Relaxed point defects in Sc6AlOs6Ga16 (Fm-3m)

Each is one defect in a periodic cell, named by the atoms that it adds and removes. Nearby atoms may have rearranged, and its site needn't be the most stable one. Unless it was free, the lattice is the bulk crystal's, which may come from another functional.

One interstitial He atom (Al2Ga32HeOs12Sc12), relaxed in r2SCAN with the lattice free:
59
Lattice="-6.2406 0 6.2417 6.2406 0 6.2417 0 12.4955 0" pbc="T T T"
Sc 0.003 0.001 2.913
Os 0.003 3.118 3.128
Os 0.003 9.379 3.128
Sc 0.002 6.249 3.273
Ga -1.804 4.458 4.429
Ga 1.808 4.459 4.429
Ga -1.804 8.04 4.429
Ga 1.808 8.039 4.429
Ga -1.778 1.785 4.454
Ga 1.783 1.785 4.454
Ga -1.778 10.713 4.454
Ga 1.783 10.712 4.454
Sc -3.318 0.001 6.235
He 0.005 0.001 6.231
Sc 3.323 0.001 6.235
Os -3.105 3.118 6.235
Os 3.11 3.118 6.235
Sc 0.003 3.323 6.235
Sc -2.959 6.249 6.235
Al 0.002 6.249 6.234
Sc 2.964 6.249 6.236
Sc 0.003 9.174 6.235
Os -3.105 9.38 6.235
Os 3.11 9.379 6.235
Ga -4.449 1.81 8.024
Ga -1.778 1.784 8.016
Ga 1.783 1.785 8.016
Ga 4.454 1.81 8.024
Ga -4.516 4.525 7.957
Ga -1.803 4.458 8.04
Ga 1.809 4.458 8.041
Ga 4.521 4.524 7.958
Ga -4.516 7.973 7.957
Ga -1.803 8.04 8.04
Ga 1.809 8.04 8.041
Ga 4.521 7.974 7.958
Ga -4.449 10.688 8.024
Ga -1.778 10.714 8.016
Ga 1.783 10.713 8.016
Ga 4.454 10.688 8.024
Sc 0.003 6.249 9.195
Os 0.002 3.118 9.342
Os 0.002 9.379 9.342
Os -3.119 0.001 9.357
Os 3.124 0.001 9.356
Os -3.118 6.249 9.355
Os 3.123 6.249 9.356
Sc 0.003 0.001 9.555
Ga -1.786 1.809 10.687
Ga 1.791 1.81 10.687
Ga -1.786 10.688 10.687
Ga 1.791 10.688 10.687
Ga -1.72 4.525 10.754
Ga 1.724 4.525 10.755
Ga -1.72 7.973 10.754
Ga 1.724 7.972 10.755
Al 0.003 0.001 12.476
Sc 0.003 2.965 12.476
Sc 0.003 9.533 12.476
